Relaxed structures: LaInO3/YLuO3 on BaSn0.5Ti0.5O3(001)

Each layer is strained to the substrate's lattice, and an alloy is one ordered cell. In a superlattice, the layers' middles were held while the interfaces relaxed.

Bulk LaInO3, strained in its (001) plane, started from a⁻a⁻c⁻ tilts (LaInO3), relaxed in r2SCAN:
{"group": "C2/c", "cell": {"a": 10.234, "b": 5.745, "c": 5.745, "beta": 124.14}, "sites": [["In", "4c", 0.25, 0.25, 0], ["La", "4e", 0, 0.2293, 0.25], ["O", "4e", 0, 0.3663, 0.75], ["O", "8f", 0.1797, 0.0001, 0.6796]]}

Bulk YLuO3, strained in its (001) plane, started from a⁻a⁻c⁺ tilts (YLuO3), relaxed in r2SCAN:
{"group": "Pnma", "cell": {"a": 5.745, "b": 8.205, "c": 5.745}, "sites": [["Lu", "4a", 0, 0, 0], ["O", "4c", 0.0753, 0.25, 0.145], ["O", "8d", 0.1872, 0.0758, 0.6877], ["Y", "4c", 0.0513, 0.75, 0.4845]]}

Bulk YLuO3, strained in its (001) plane, started from a⁻a⁻c⁻ tilts (YLuO3), relaxed in r2SCAN:
{"group": "C2/c", "cell": {"a": 10.21, "b": 5.745, "c": 5.745, "beta": 124.24}, "sites": [["Lu", "4d", 0.25, 0.25, 0.5], ["O", "4e", 0, 0.4071, 0.25], ["O", "8f", 0.161, 0.0001, 0.161], ["Y", "4e", 0, 0.2073, 0.75]]}

A superlattice of the two layers (11 In, 11 La, 13 Lu, 72 O and 13 Y atoms), relaxed in r2SCAN:
120
Lattice="5.745 0 0 0 5.745 0 0 0 49.7773" pbc="T T T"
O 3.966 1.05 0.526
O 4.728 3.914 0.466
O 0.631 0.21 2.09
La 5.706 2.582 2.121
O 2.285 3.081 2.089
La 2.941 5.477 2.145
O 4.019 1.129 3.723
O 4.622 3.999 3.705
In 2.885 2.866 4.205
In 0.008 5.733 4.204
O 1.151 1.72 4.703
O 1.743 4.595 4.707
La 2.802 0.262 6.308
O 3.505 2.646 6.307
La 0.082 3.132 6.302
O 5.123 5.515 6.304
O 1.146 1.723 7.893
O 1.727 4.596 7.893
In 0 0 8.404
In 2.873 2.873 8.404
O 4.018 1.149 8.915
O 4.599 4.022 8.915
O 0.63 0.225 10.506
La 5.666 2.608 10.506
O 2.242 3.097 10.506
La 2.951 5.481 10.506
O 4.018 1.149 12.096
O 4.599 4.022 12.096
In 0 0 12.607
In 2.873 2.873 12.607
O 1.146 1.723 13.118
O 1.727 4.596 13.118
La 2.794 0.264 14.708
O 3.503 2.648 14.708
La 0.079 3.137 14.708
O 5.115 5.52 14.708
O 1.137 1.726 16.31
O 1.724 4.59 16.293
In 2.873 2.87 16.809
In 5.742 5.736 16.807
O 4.006 1.133 17.3
O 4.602 4.01 17.308
O 0.629 0.21 18.905
La 5.679 2.587 18.878
O 2.258 3.097 18.922
La 2.943 5.481 18.913
O 4.043 1.149 20.455
O 4.671 3.972 20.513
In 2.907 2.879 21.019
In 5.735 5.74 21.026
O 1.213 1.67 21.523
O 1.797 4.645 21.527
Y 2.748 0.324 23.007
La 0.071 3.139 23.014
O 3.55 2.49 23.084
O 4.938 5.485 23.084
O 1.172 1.723 24.505
O 1.846 4.695 24.509
Lu 2.862 2.882 25.175
Lu 0.043 5.743 25.172
O 4.679 3.965 25.748
O 4.059 1.158 25.851
O 0.865 0.448 27.222
Y 5.615 2.576 27.219
O 2.011 3.331 27.202
Y 3 5.468 27.201
O 4.602 4.002 28.589
O 3.942 1.095 28.664
Lu 0.002 0.006 29.259
Lu 2.842 2.888 29.255
O 1.037 1.828 29.868
O 1.769 4.673 29.913
Y 2.791 0.296 31.317
O 3.691 2.451 31.311
Y 0.084 3.173 31.332
O 4.909 5.315 31.316
O 1.078 1.797 32.746
O 1.794 4.67 32.746
Lu 0 0 33.368
Lu 2.873 2.873 33.368
O 3.951 1.075 33.99
O 4.667 3.948 33.99
O 0.833 0.432 35.419
Y 5.656 2.578 35.419
O 2.04 3.305 35.419
Y 2.962 5.45 35.419
O 3.951 1.075 36.848
O 4.667 3.948 36.848
Lu 0 0 37.47
Lu 2.873 2.873 37.47
O 1.078 1.797 38.092
O 1.794 4.67 38.092
Y 2.783 0.295 39.521
O 3.705 2.44 39.521
Y 0.089 3.167 39.521
O 4.912 5.313 39.521
O 1.077 1.792 40.943
O 1.79 4.666 40.945
Lu 2.856 2.87 41.576
Lu 0.008 5.744 41.578
O 3.959 1.084 42.188
O 4.648 3.958 42.187
O 0.847 0.444 43.634
Y 5.612 2.579 43.62
O 2.008 3.311 43.63
Y 2.986 5.447 43.62
O 3.986 1.122 45.009
O 4.607 3.999 45.01
Lu 5.743 0.004 45.679
Lu 2.851 2.871 45.677
O 1.096 1.77 46.386
O 1.762 4.647 46.352
O 3.711 2.426 47.708
O 4.882 5.304 47.711
Y 2.744 0.291 47.769
Y 0.095 3.174 47.812
O 1.117 1.728 49.226
O 1.737 4.618 49.194
Lu 2.92 2.867 49.73
In 5.712 5.737 49.728
